Relaxed crystal structures

ErMn2H6 (F-43m), relaxed in r2SCAN:
{"group": "F-43m", "cell": {"a": 6.586}, "sites": [["Er", "4c", 0.25, 0.25, 0.25], ["Mn", "4d", 0.75, 0.75, 0.75], ["Mn", "4a", 0, 0, 0], ["H", "24f", 0.2458, 0, 0]]}

Yb2OsH6 (Fm-3m), relaxed in r2SCAN:
{"group": "Fm-3m", "cell": {"a": 7.162}, "sites": [["Yb", "8c", 0.25, 0.25, 0.25], ["Os", "4a", 0, 0, 0], ["H", "24e", 0.2406, 0, 0]]}

Er2NiH6 (I4/mmm), relaxed in r2SCAN:
{"group": "I4/mmm", "cell": {"a": 3.445, "c": 12.677}, "sites": [["Er", "4e", 0, 0, 0.3596], ["Ni", "2a", 0, 0, 0], ["H", "4c", 0, 0.5, 0], ["H", "4d", 0, 0.5, 0.25], ["H", "4e", 0, 0, 0.1262]]}

Er2PdH6 (I4/mmm), relaxed in r2SCAN:
{"group": "I4/mmm", "cell": {"a": 3.598, "c": 12.704}, "sites": [["Er", "4e", 0, 0, 0.3523], ["Pd", "2a", 0, 0, 0], ["H", "4c", 0, 0.5, 0], ["H", "4d", 0, 0.5, 0.25], ["H", "4e", 0, 0, 0.1399]]}

La2NiH6 (I4/mmm), relaxed in HSE06:
{"group": "I4/mmm", "cell": {"a": 3.703, "c": 13.721}, "sites": [["La", "4e", 0, 0, 0.3636], ["Ni", "2a", 0, 0, 0], ["H", "4c", 0, 0.5, 0], ["H", "4d", 0, 0.5, 0.25], ["H", "4e", 0, 0, 0.1182]]}

BaRu2H6 (Fd-3m), relaxed in r2SCAN:
{"group": "Fd-3m", "origin": 2, "cell": {"a": 8.835}, "sites": [["Ba", "8b", 0.375, 0.375, 0.375], ["Ru", "16c", 0, 0, 0], ["H", "48f", 0.3358, 0.125, 0.125]]}

BaRu2H6 (P41212), relaxed in r2SCAN:
{"group": "P4_12_12", "cell": {"a": 6.236, "c": 8.82}, "sites": [["Ba", "4a", 0.7508, 0.7508, 0], ["Ru", "8b", 0.251, 0.009, 0.1299], ["H", "8b", 0.2139, 0.2606, 0.2088], ["H", "8b", 0.4846, 0.0685, 0.0291], ["H", "4a", 0.0434, 0.0434, 0], ["H", "4a", 0.4638, 0.4638, 0]]}

SrRu2H6 (Fd-3m), relaxed in HSE06:
{"group": "Fd-3m", "origin": 2, "cell": {"a": 8.62}, "sites": [["Sr", "8b", 0.375, 0.375, 0.375], ["Ru", "16c", 0, 0, 0], ["H", "48f", 0.3436, 0.125, 0.125]]}

SrRu2H6 (Pnma), relaxed in HSE06:
{"group": "Pnma", "cell": {"a": 6.082, "b": 6.031, "c": 8.586}, "sites": [["Sr", "4c", 0.0207, 0.25, 0.3679], ["Ru", "4a", 0, 0, 0], ["Ru", "4c", 0.2154, 0.25, 0.7301], ["H", "4c", 0.081, 0.25, 0.0801], ["H", "4c", 0.4587, 0.25, 0.8469], ["H", "8d", 0.1633, 0.009, 0.8351], ["H", "8d", 0.2455, 0.0534, 0.5854]]}

CaRu2H6 (Pnma), relaxed in HSE06:
{"group": "Pnma", "cell": {"a": 5.956, "b": 5.882, "c": 8.351}, "sites": [["Ca", "4c", 0.0354, 0.25, 0.3645], ["Ru", "4a", 0, 0, 0], ["Ru", "4c", 0.2002, 0.25, 0.7206], ["H", "4c", 0.1042, 0.25, 0.0782], ["H", "4c", 0.4397, 0.25, 0.8558], ["H", "8d", 0.1503, 0.9973, 0.8233], ["H", "8d", 0.2283, 0.0483, 0.5724]]}

ThTc2H6 (Pnma), relaxed in HSE06:
{"group": "Pnma", "cell": {"a": 5.997, "b": 5.994, "c": 8.525}, "sites": [["Th", "4c", 0.0524, 0.25, 0.3673], ["Tc", "4a", 0, 0, 0], ["Tc", "4c", 0.1751, 0.25, 0.7078], ["H", "4c", 0.1309, 0.25, 0.0682], ["H", "4c", 0.4021, 0.25, 0.8584], ["H", "8d", 0.1334, 0.9907, 0.8136], ["H", "8d", 0.2138, 0.0376, 0.5657]]}

CaRu2H6 (Pnma), relaxed in r2SCAN:
{"group": "Pnma", "cell": {"a": 5.944, "b": 5.881, "c": 8.356}, "sites": [["Ca", "4c", 0.0295, 0.25, 0.3645], ["Ru", "4a", 0, 0, 0], ["Ru", "4c", 0.2008, 0.25, 0.7208], ["H", "4c", 0.1062, 0.25, 0.0801], ["H", "4c", 0.4397, 0.25, 0.8564], ["H", "8d", 0.1516, 0.9945, 0.8224], ["H", "8d", 0.2254, 0.0512, 0.5697]]}
